Relaxed structures from a DFT study of one Cr atom on free-standing graphene with a six-atom hole (one ring) whose 6 rim atoms each carry one H

They can include metastable forms and reference structures, such as a clean host or a free molecule. Learned potentials proposed many of the starting structures, and made any amorphous part.

A slab (C66CrH6, net moment 4 μB), relaxed in r2SCAN+rVV10:
73
Lattice="14.7285 0 0 -7.3642 12.7552 0 0 0 14" pbc="T T F"
H -5.752 11.825 5.734
C 3.713 0.712 6.101
H 1.592 0.894 6.125
C 2.524 1.434 6.13
C 4.941 1.412 6.133
C 7.384 7.069 6.144
C 8.611 7.769 6.126
C -3.661 9.195 6.146
C 6.167 9.19 6.148
C 8.604 9.182 6.091
C -4.881 9.898 6.087
C 7.384 9.851 6.114
H 7.385 10.928 6.107
C -4.863 11.311 6.074
C -2.429 11.327 6.149
C -3.648 12.032 6.092
C 6.166 0.698 6.157
C 8.608 0.696 6.197
C 11.063 0.71 6.234
C 7.388 1.405 6.176
C 9.835 1.409 6.212
H 0.021 1.804 6.241
C 2.488 2.819 6.165
C 4.934 2.825 6.151
C 7.386 2.826 6.172
C 9.838 2.823 6.204
C 12.281 2.818 6.24
C 0.021 2.88 6.227
C -1.197 3.541 6.234
C 1.238 3.542 6.199
C 3.709 3.535 6.162
C 6.163 3.534 6.163
C 8.608 3.533 6.183
C 11.061 3.533 6.215
C 6.16 4.946 6.164
C 8.609 4.945 6.171
C -1.207 4.955 6.218
C 1.247 4.956 6.2
C 3.704 4.953 6.175
C 11.065 4.951 6.199
C 7.385 5.65 6.159
C -2.438 5.661 6.206
C 0.019 5.66 6.21
C 2.477 5.662 6.188
C 4.928 5.658 6.168
C 9.841 5.654 6.175
C -2.437 7.072 6.193
C 0.018 7.081 6.205
C 2.475 7.074 6.192
C 4.926 7.07 6.169
C 9.842 7.066 6.153
C -3.662 7.775 6.167
C -1.206 7.784 6.199
C 1.244 7.785 6.201
C 3.699 7.778 6.182
C 6.157 7.775 6.151
C -1.207 9.2 6.19
C 1.241 9.198 6.202
C 3.695 9.197 6.189
C -2.433 9.908 6.165
C 0.019 9.907 6.197
C 2.472 9.908 6.202
C 4.915 9.911 6.181
C 0.02 11.329 6.192
C 2.469 11.322 6.21
C 4.88 11.296 6.206
H 5.812 11.834 6.21
C -1.2 12.038 6.169
C 1.243 12.035 6.202
C 3.698 12.02 6.221
H 13.177 0.895 6.289
C 12.245 1.433 6.257
Cr -5.279 11.556 8.266

A slab (C66CrH6, net moment 4 μB), relaxed in r2SCAN+rVV10:
73
Lattice="14.7285 0 0 -7.3642 12.7552 0 0 0 14" pbc="T T F"
H 1.581 0.953 5.898
H -5.78 11.807 5.88
C 3.703 0.719 6.197
C 2.49 1.44 6.224
C -4.872 11.314 6.2
C -3.661 12.036 6.19
C 4.923 1.42 6.324
C -4.899 9.918 6.325
C -2.44 11.334 6.316
C 6.149 0.707 6.377
C 7.369 1.415 6.445
C 2.465 2.837 6.356
C 4.914 2.836 6.388
C 3.687 3.545 6.408
C 6.142 3.544 6.438
C 1.221 3.555 6.43
C 9.824 7.08 6.444
C -3.68 7.79 6.441
C 8.593 7.785 6.427
C -3.677 9.21 6.388
C -1.222 9.21 6.433
C 8.585 9.199 6.388
C -2.45 9.918 6.377
C 7.368 9.865 6.448
C 0.005 11.339 6.442
C -1.215 12.048 6.375
C 8.59 0.708 6.495
C 9.816 1.421 6.542
C 7.367 2.837 6.456
C 9.819 2.835 6.526
C 0.005 2.889 6.505
C 8.589 3.545 6.488
C 11.042 3.546 6.538
C -1.214 3.551 6.537
C -1.225 4.966 6.503
C 1.229 4.97 6.454
C 3.685 4.964 6.453
C 6.141 4.958 6.461
C 8.59 4.958 6.477
C 11.046 4.965 6.504
C -2.456 5.673 6.497
C 0.002 5.671 6.481
C 2.459 5.674 6.458
C 4.909 5.669 6.466
C 7.365 5.663 6.467
C 9.822 5.669 6.477
C -2.455 7.085 6.468
C 0.001 7.092 6.477
C 2.458 7.086 6.479
C 4.908 7.082 6.482
C 7.366 7.083 6.457
C -1.223 7.796 6.463
C 1.226 7.797 6.479
C 3.682 7.79 6.492
C 6.139 7.788 6.474
C 1.224 9.21 6.484
C 3.678 9.209 6.518
C 6.15 9.204 6.493
C 0.003 9.917 6.452
C 2.455 9.919 6.514
C 4.898 9.924 6.542
H 7.374 10.942 6.481
C 2.452 11.333 6.534
C 1.225 12.047 6.494
C 11.045 0.722 6.595
C 12.226 1.446 6.625
H 0.013 1.812 6.555
C 12.263 2.831 6.577
C 4.862 11.308 6.595
H 5.794 11.845 6.639
C 3.681 12.032 6.586
H 13.158 0.91 6.681
Cr -5.138 12.753 8.12

A slab (C66CrH6, net moment 4 μB), relaxed in r2SCAN+rVV10:
73
Lattice="14.7285 0 0 -7.3642 12.7552 0 0 0 14" pbc="T T F"
H 5.782 11.865 5.751
C 6.166 9.214 6.12
C 4.92 9.93 6.113
C 7.388 9.885 6.134
H 7.392 10.96 6.055
C 4.904 11.344 6.109
C 11.058 0.745 6.197
C 9.83 1.445 6.232
C 12.247 1.466 6.242
C 4.928 7.098 6.228
C 7.387 7.102 6.224
C 3.703 7.807 6.235
C 6.159 7.801 6.189
C 8.613 7.809 6.234
C 3.701 9.226 6.197
C 8.605 9.223 6.212
C 2.475 9.941 6.23
C 2.473 11.36 6.224
C 3.692 12.066 6.166
C 6.163 0.729 6.309
C 8.606 0.731 6.254
H 13.177 0.924 6.255
C 4.936 1.442 6.338
C 7.383 1.438 6.282
C 4.933 2.856 6.327
C 7.385 2.859 6.28
C 9.838 2.858 6.256
C 12.283 2.851 6.282
C -1.196 3.575 6.327
C 3.71 3.566 6.342
C 6.162 3.566 6.294
C 8.608 3.567 6.268
C 11.062 3.567 6.271
C -1.204 4.989 6.314
C 1.249 4.989 6.337
C 3.706 4.984 6.31
C 6.161 4.978 6.272
C 8.611 4.979 6.266
C 11.067 4.986 6.281
C -2.436 5.695 6.293
C 0.023 5.693 6.32
C 2.48 5.694 6.311
C 4.929 5.687 6.271
C 7.386 5.683 6.255
C 9.843 5.691 6.269
C -2.433 7.107 6.288
C 0.024 7.114 6.301
C 2.479 7.105 6.279
C 9.845 7.103 6.263
C -3.657 7.811 6.274
C -1.202 7.818 6.294
C 1.248 7.817 6.284
C -3.653 9.23 6.279
C -1.199 9.231 6.294
C 1.249 9.233 6.268
C -4.873 9.945 6.268
C -2.43 9.941 6.299
C 0.023 9.94 6.285
C -4.839 11.329 6.321
C -2.427 11.355 6.317
C 0.022 11.362 6.285
H -5.772 11.866 6.347
C -3.657 12.054 6.344
C -1.2 12.068 6.307
C 1.243 12.071 6.259
C 3.708 0.743 6.372
C 2.526 1.467 6.41
H 0.02 1.837 6.401
C 0.021 2.914 6.372
C 2.49 2.852 6.384
C 1.239 3.574 6.373
H 1.595 0.929 6.456
Cr 5.613 11.28 8.249

A slab (C66CrH6, net moment 2 μB), relaxed in r2SCAN+rVV10:
73
Lattice="14.7285 0 0 -7.3642 12.7552 0 0 0 14" pbc="T T F"
H 5.677 11.86 5.503
C 4.823 11.324 5.931
C 6.118 9.201 6.019
C 4.871 9.924 6.023
C 7.339 9.863 6.023
H 7.341 10.943 5.978
C 7.338 5.663 6.139
C 4.88 7.083 6.145
C 7.338 7.084 6.109
C 6.109 7.787 6.087
C 8.565 7.787 6.119
C 3.655 9.214 6.149
C 8.556 9.203 6.099
C 3.633 12.046 6.098
C 6.111 0.709 6.219
C 8.553 0.71 6.167
C 11.009 0.731 6.181
C 4.884 1.422 6.241
C 7.332 1.417 6.181
C 9.778 1.425 6.151
H -0.056 1.813 6.225
C 4.883 2.837 6.225
C 7.336 2.839 6.169
C 9.79 2.835 6.171
C 3.661 3.547 6.25
C 6.114 3.547 6.184
C 8.561 3.546 6.161
C 11.024 3.531 6.203
C 3.658 4.967 6.229
C 6.113 4.959 6.162
C 8.563 4.958 6.152
C 11.023 4.956 6.2
C -2.484 5.67 6.249
C 4.881 5.67 6.178
C 9.798 5.665 6.165
C -2.483 7.084 6.237
C 2.432 7.088 6.238
C 9.797 7.079 6.161
C -3.706 7.789 6.196
C 3.656 7.792 6.182
C -3.703 9.209 6.202
C 1.196 9.211 6.233
C -4.923 9.926 6.169
C -2.482 9.92 6.238
C -0.028 9.919 6.248
C 2.425 9.923 6.188
C -4.89 11.311 6.216
C -2.479 11.334 6.25
C -0.031 11.341 6.237
C 2.414 11.336 6.185
H -5.82 11.854 6.213
C -1.253 12.049 6.24
C 1.188 12.051 6.209
C 3.656 0.724 6.29
C 2.475 1.448 6.349
C 2.441 2.832 6.303
C 12.244 2.807 6.3
C -0.027 2.89 6.284
C -1.247 3.549 6.312
C 1.189 3.552 6.305
C -1.254 4.965 6.294
C 1.2 4.968 6.298
C -0.027 5.67 6.291
C 2.431 5.675 6.261
C -0.026 7.091 6.27
C -1.251 7.797 6.257
C 1.198 7.798 6.252
C -1.25 9.21 6.252
C -3.708 12.035 6.262
C 12.224 1.404 6.385
H 1.542 0.919 6.454
Cr 13.305 0.039 7.38
H -0.453 0.791 8.497

A slab (C66CrH6, net moment 2 μB), relaxed in r2SCAN+rVV10:
73
Lattice="14.7285 0 0 -7.3642 12.7552 0 0 0 14" pbc="T T F"
H 14.568 0.22 5.686
Cr 5.657 12.725 6.233
H 1.558 0.925 7.234
C 12.232 1.426 7.321
C 2.489 1.457 7.338
C 3.671 0.734 7.408
H -0.047 1.821 7.351
C 2.457 2.842 7.375
C 12.26 2.825 7.396
C -0.013 2.899 7.354
C -1.229 3.565 7.362
C 1.204 3.563 7.362
C 3.676 3.558 7.444
C -1.238 4.979 7.403
C 1.215 4.979 7.394
C -0.011 5.683 7.408
C 2.447 5.686 7.442
C -0.01 7.104 7.44
C -3.694 12.045 7.446
C 6.126 0.72 7.49
C 8.568 0.722 7.542
C 11.023 0.744 7.537
C 4.899 1.433 7.462
C 7.346 1.428 7.529
C 4.898 2.848 7.477
C 9.805 2.848 7.538
C 7.351 2.85 7.542
C 11.039 3.546 7.506
C 6.128 3.558 7.527
C 3.673 4.977 7.473
C 11.038 4.97 7.512
C -2.468 5.683 7.464
C 4.896 5.681 7.537
C -2.468 7.097 7.483
C 2.448 7.099 7.474
C -3.691 7.801 7.53
C -1.235 7.809 7.46
C 1.215 7.809 7.461
C 3.672 7.803 7.538
C -3.688 9.221 7.523
C -1.234 9.222 7.467
C 1.214 9.223 7.482
C -2.466 9.932 7.482
C -0.012 9.93 7.467
C 2.442 9.934 7.533
C -4.877 11.323 7.49
C -2.464 11.346 7.466
C 2.433 11.347 7.531
C -0.014 11.352 7.475
H -5.808 11.862 7.467
C -1.237 12.059 7.472
C 1.207 12.061 7.5
C 9.79 1.438 7.555
C 8.575 3.558 7.551
C 6.128 4.97 7.554
C 8.578 4.97 7.566
C 7.353 5.674 7.584
C 9.813 5.678 7.554
C 4.895 7.093 7.58
C 7.353 7.095 7.622
C 9.812 7.091 7.565
C 6.125 7.796 7.649
C 8.581 7.799 7.613
C 3.672 9.225 7.579
C 8.57 9.215 7.632
C -4.908 9.938 7.552
C 3.654 12.057 7.638
C 6.134 9.21 7.726
C 4.887 9.931 7.726
C 7.354 9.876 7.712
H 7.351 10.955 7.727
C 4.849 11.335 7.843
H 5.683 11.853 8.314

A slab (C66CrH6, net moment 4 μB), relaxed in r2SCAN+rVV10:
73
Lattice="14.7285 0 0 -7.3642 12.7552 0 0 0 14" pbc="T T F"
Cr 5.154 12.697 5.867
H 1.589 0.91 7.305
C 3.701 0.723 7.406
C 2.521 1.448 7.363
H 0.004 1.814 7.392
C 2.484 2.833 7.403
C 3.704 3.547 7.448
C 1.232 3.553 7.434
C -4.846 11.31 7.436
H -5.778 11.847 7.403
C -3.664 12.034 7.43
C 6.156 0.709 7.503
C 4.93 1.422 7.455
C 7.376 1.416 7.547
C 4.927 2.836 7.466
C 7.379 2.838 7.535
C 0.013 2.89 7.454
C 6.157 3.546 7.505
C -1.203 3.555 7.533
C -1.211 4.97 7.52
C 1.242 4.968 7.476
C 3.7 4.966 7.486
C 6.155 4.959 7.521
C 8.605 4.959 7.534
C 11.061 4.965 7.53
C -2.442 5.675 7.526
C 0.016 5.673 7.5
C 2.473 5.674 7.493
C 4.924 5.67 7.522
C 7.38 5.664 7.536
C 9.837 5.67 7.529
C -2.44 7.087 7.518
C 0.016 7.093 7.515
C 2.473 7.087 7.53
C 9.838 7.083 7.526
C -3.665 7.791 7.517
C -1.209 7.798 7.519
C 1.241 7.798 7.535
C 8.606 7.789 7.544
C -3.661 9.21 7.5
C -1.207 9.211 7.522
C 8.596 9.204 7.537
C -4.882 9.925 7.487
C -2.438 9.921 7.498
C -2.435 11.334 7.477
C -1.208 12.048 7.509
C 8.597 0.709 7.613
C 9.832 2.837 7.591
C 12.281 2.837 7.609
C 8.604 3.546 7.55
C 11.059 3.545 7.567
C 4.922 7.081 7.564
C 7.38 7.084 7.557
C 3.697 7.791 7.566
C 6.153 7.786 7.59
C 1.24 9.211 7.57
C 3.695 9.21 7.622
C 6.161 9.2 7.635
C 0.014 9.919 7.551
C 2.467 9.919 7.627
C 7.378 9.866 7.583
H 7.372 10.943 7.557
C 0.012 11.341 7.559
C 1.233 12.049 7.621
C 9.823 1.422 7.659
C 12.256 1.442 7.746
C 4.916 9.918 7.69
C 2.458 11.336 7.683
C 11.044 0.721 7.783
C 4.89 11.316 7.803
C 3.677 12.038 7.805
H 13.169 0.953 8.057
H 5.794 11.81 8.133

A slab (C66CrH6, net moment 2 μB), relaxed in r2SCAN+rVV10:
73
Lattice="14.7285 0 0 -7.3642 12.7552 0 0 0 14" pbc="T T F"
H 5.679 11.85 5.683
C 4.845 11.333 6.154
C 6.129 9.209 6.282
C 4.883 9.93 6.275
C 7.349 9.876 6.303
H 7.347 10.955 6.291
C 9.785 1.437 6.44
C 8.571 3.557 6.448
C 8.573 4.969 6.435
C 7.349 5.674 6.421
C 9.808 5.677 6.448
C 4.891 7.092 6.424
C 7.349 7.094 6.386
C 9.808 7.09 6.443
C 6.121 7.796 6.358
C 8.576 7.798 6.398
C 3.667 9.224 6.422
C 8.566 9.215 6.386
C 3.649 12.056 6.356
C 6.121 0.719 6.52
C 8.563 0.721 6.456
C 11.018 0.743 6.456
C 7.342 1.427 6.474
C 4.894 2.847 6.535
C 7.346 2.85 6.461
C 9.8 2.847 6.458
C 11.034 3.545 6.489
C 6.124 3.557 6.48
C 3.669 4.976 6.534
C 6.123 4.969 6.451
C 11.034 4.969 6.486
C -2.473 5.682 6.536
C 4.891 5.68 6.468
C -2.472 7.096 6.521
C 2.443 7.098 6.528
C -3.695 7.8 6.479
C -1.24 7.808 6.543
C 1.21 7.808 6.54
C 3.668 7.802 6.464
C -3.693 9.221 6.492
C -1.239 9.221 6.539
C 1.209 9.222 6.518
C -4.913 9.937 6.471
C -2.471 9.931 6.531
C -0.016 9.93 6.536
C 2.437 9.933 6.466
C -4.882 11.322 6.542
C 2.428 11.347 6.466
C -0.019 11.352 6.529
C -1.242 12.059 6.538
C 1.202 12.06 6.499
C 3.667 0.734 6.617
C 4.895 1.433 6.555
C 2.453 2.842 6.642
C 12.255 2.824 6.6
C -1.234 3.563 6.638
C 1.2 3.562 6.648
C 3.672 3.557 6.569
C -1.242 4.978 6.596
C 1.211 4.978 6.611
C -0.015 5.682 6.594
C 2.442 5.685 6.563
C -0.014 7.103 6.561
C -2.468 11.345 6.551
H -5.813 11.861 6.574
C -3.698 12.044 6.581
C 12.227 1.425 6.673
C 2.485 1.457 6.689
H -0.051 1.82 6.655
C -0.017 2.898 6.651
H 1.554 0.925 6.801
Cr 5.649 12.722 7.763
H 14.559 0.215 8.317

A slab (C66CrH6, net moment 2 μB), relaxed in r2SCAN+rVV10:
73
Lattice="14.7285 0 0 -7.3642 12.7552 0 0 0 14" pbc="T T F"
H -0.069 1.892 5.69
C -0.039 2.874 6.159
H 1.539 0.896 6.3
C 2.474 1.434 6.31
C 2.442 2.823 6.288
C 1.195 3.543 6.281
C 3.655 0.711 6.392
C 6.116 0.697 6.446
C 4.887 1.41 6.403
C 4.883 2.825 6.39
C 7.335 2.827 6.438
C -1.264 3.548 6.36
C 3.662 3.538 6.362
C 6.113 3.535 6.424
C 11 3.544 6.443
C 1.198 4.948 6.425
C 3.656 4.955 6.428
C 8.566 0.696 6.487
C 7.34 1.404 6.45
C 9.799 1.408 6.49
C 9.787 2.825 6.46
C 12.218 2.823 6.459
C 8.557 3.535 6.45
C 6.111 4.949 6.454
C 8.558 4.949 6.463
C -1.26 4.96 6.468
C 11.01 4.96 6.459
C -2.491 5.665 6.502
C -0.031 5.659 6.469
C 2.429 5.659 6.468
C 4.879 5.661 6.471
C 7.334 5.655 6.482
C 9.787 5.665 6.477
C -2.488 7.077 6.531
C -0.03 7.078 6.52
C 2.427 7.071 6.53
C 4.877 7.071 6.536
C 7.334 7.075 6.537
C 9.79 7.075 6.522
C -3.711 7.782 6.541
C -1.255 7.785 6.538
C 1.195 7.784 6.542
C -1.252 9.199 6.542
C -2.483 9.91 6.534
C -0.029 9.906 6.545
C -4.893 11.303 6.545
C -2.479 11.324 6.496
C -0.029 11.329 6.523
C -3.71 12.023 6.475
C -1.251 12.036 6.482
C 1.195 12.036 6.537
C 11.034 0.711 6.599
C 3.65 7.778 6.564
C 6.108 7.778 6.569
C 8.559 7.781 6.557
C -3.707 9.202 6.554
C 1.194 9.197 6.563
C 3.646 9.198 6.611
C 6.117 9.191 6.641
C 8.55 9.194 6.618
C -4.927 9.917 6.583
C 2.424 9.908 6.594
C 4.867 9.916 6.646
C 2.42 11.323 6.596
C 4.834 11.302 6.648
H -5.826 11.84 6.578
H 5.75 11.871 6.649
C 3.649 12.023 6.636
C 12.231 1.434 6.674
C 7.333 9.856 6.687
H 7.328 10.928 6.797
Cr -0.845 1.483 7.768
H 14.453 0.02 8.31

A slab (C66H6), relaxed in r2SCAN+rVV10:
72
Lattice="14.7285 0 0 -7.3642 12.7552 0 0 0 14" pbc="T T F"
C 3.69 0.722 7.02
C 6.145 0.708 7.009
C 8.589 0.708 6.997
C 11.045 0.722 6.985
H 1.576 0.909 7.023
H 13.158 0.908 6.98
C 2.508 1.447 7.02
C 4.918 1.421 7.014
C 7.367 1.415 7.003
C 9.816 1.421 6.992
C 12.226 1.446 6.984
H 0.003 1.817 7.002
C 2.472 2.831 7.014
C 4.914 2.835 7.011
C 7.367 2.838 7.003
C 9.82 2.835 6.995
C 12.262 2.831 6.991
C 0.003 2.893 7.002
C 3.692 3.546 7.011
C 6.145 3.546 7.006
C 8.589 3.546 6.999
C 11.042 3.546 6.995
C -1.215 3.554 6.997
C 1.22 3.554 7.008
C -1.224 4.968 7
C 1.229 4.968 7.006
C 3.687 4.965 7.007
C 6.143 4.958 7.004
C 8.591 4.958 7.002
C 11.047 4.965 6.999
C -2.456 5.673 7.001
C 0.003 5.671 7.003
C 2.461 5.673 7.006
C 4.91 5.67 7.004
C 7.367 5.663 7.003
C 9.823 5.67 7.002
C -2.454 7.085 7.005
C 0.003 7.092 7.003
C 2.459 7.085 7.002
C 4.909 7.081 7.001
C 7.367 7.084 7.003
C 9.825 7.081 7.006
C -3.677 7.789 7.008
C -1.222 7.797 7.005
C 1.227 7.797 7.002
C 3.682 7.789 7
C 6.14 7.787 7.001
C 8.594 7.787 7.007
C -3.673 9.209 7.013
C -1.22 9.209 7.007
C 1.225 9.209 7
C 3.678 9.209 6.996
C 6.149 9.201 6.999
C 8.585 9.201 7.01
C -4.893 9.924 7.016
C -2.45 9.919 7.012
C 0.003 9.917 7.003
C 2.455 9.919 6.995
C 4.898 9.923 6.992
C 7.367 9.862 7.006
H 7.367 10.938 7.009
C -4.856 11.309 7.02
C -2.446 11.333 7.015
C 0.003 11.34 7.003
C 2.451 11.333 6.992
C 4.861 11.308 6.984
H -5.788 11.847 7.02
H 5.793 11.846 6.977
C -3.675 12.033 7.02
C -1.219 12.047 7.01
C 1.224 12.047 6.997
C 3.68 12.033 6.986
